Relaxed point defects in Sb2O5 (C2/c)

Each is one defect in a periodic cell, named by the atoms that it adds and removes. Nearby atoms may have rearranged, and its site needn't be the most stable one. Unless it was free, the lattice is the bulk crystal's, which may come from another functional.

One O vacancy (O59Sb24), relaxed in r2SCAN:
83
Lattice="5.0482 -7.2099 5.2974 5.0482 7.2099 5.2974 7.4962 0 21.1744" pbc="T T T"
Sb 1.388 1.195 1.501
O 1.749 0.364 3.328
O 2.666 -2.081 4.62
O 3.709 0.375 5.555
Sb 3 -1.186 6.449
O 4.759 2.795 6.606
O 4.719 -2.043 6.664
Sb 6.421 -1.157 6.77
O 5.759 0.396 7.685
O 5.788 5.221 7.675
O 5.702 -4.493 7.775
O 6.805 -2.025 8.601
O 6.81 2.77 8.585
Sb 5.855 -3.569 9.413
Sb 5.775 1.147 9.43
O 7.69 0.36 9.938
O 7.601 -4.499 9.996
O 5.147 -0.446 10.336
O 8.686 -2.035 10.846
O 8.726 2.78 10.865
O 6.138 -2.835 11.275
O 6.159 1.992 11.252
Sb 8.079 -3.587 11.816
Sb 8.058 1.221 11.76
O 9.765 0.351 11.938
Sb 5.134 -1.169 12.095
O 7.105 -5.141 12.623
O 7.04 -0.39 12.592
O 7.038 4.377 12.591
O 8.131 -2.766 13.526
O 8.075 1.96 13.517
O 8.074 6.766 13.495
Sb 7.419 -1.228 14.425
Sb 7.387 3.526 14.4
O 9.107 -5.233 14.578
O 9.151 -0.38 14.633
O 9.132 4.336 14.645
Sb 10.847 -1.311 14.742
O 6.363 0.368 15.229
O 10.162 -2.887 15.606
O 7.516 2.73 16.128
O 7.416 -2.002 16.161
O 11.264 -0.493 16.507
Sb 6.723 1.22 17.058
O 8.462 -4.44 17.227
Sb 10.09 1.357 17.194
O 8.472 5.184 17.221
O 8.402 0.355 17.263
Sb 10.181 -3.591 17.366
O 9.503 -6.806 18.263
O 9.505 -2.025 18.251
O 9.492 2.831 18.319
O 10.544 0.4 19.105
O 10.548 -4.451 19.191
O 10.578 5.187 19.199
Sb 12.425 1.134 19.662
O 7.825 -0.388 19.869
Sb 9.561 -1.212 19.965
Sb 9.524 3.558 20.048
O 11.451 -2.053 20.514
O 11.413 2.778 20.551
O 8.886 -2.779 20.898
O 8.844 1.998 20.964
O 12.464 0.389 21.417
O 9.921 -0.389 21.815
O 9.887 4.421 21.863
Sb 11.811 -1.174 22.327
Sb 11.805 3.634 22.349
O 10.805 -2.811 23.147
O 10.755 2.02 23.199
O 11.813 -5.23 24.093
O 11.817 -0.427 24.072
O 11.792 4.377 24.102
Sb 11.156 -3.671 24.995
Sb 11.149 1.12 24.989
O 12.856 -2.798 25.189
O 12.851 2.005 25.151
Sb 14.567 1.15 25.304
O 13.903 -0.416 26.201
O 14.967 2.026 27.11
Sb 13.959 3.664 27.937
O 15.8 -0.401 28.478
Sb 16.222 -1.244 30.294
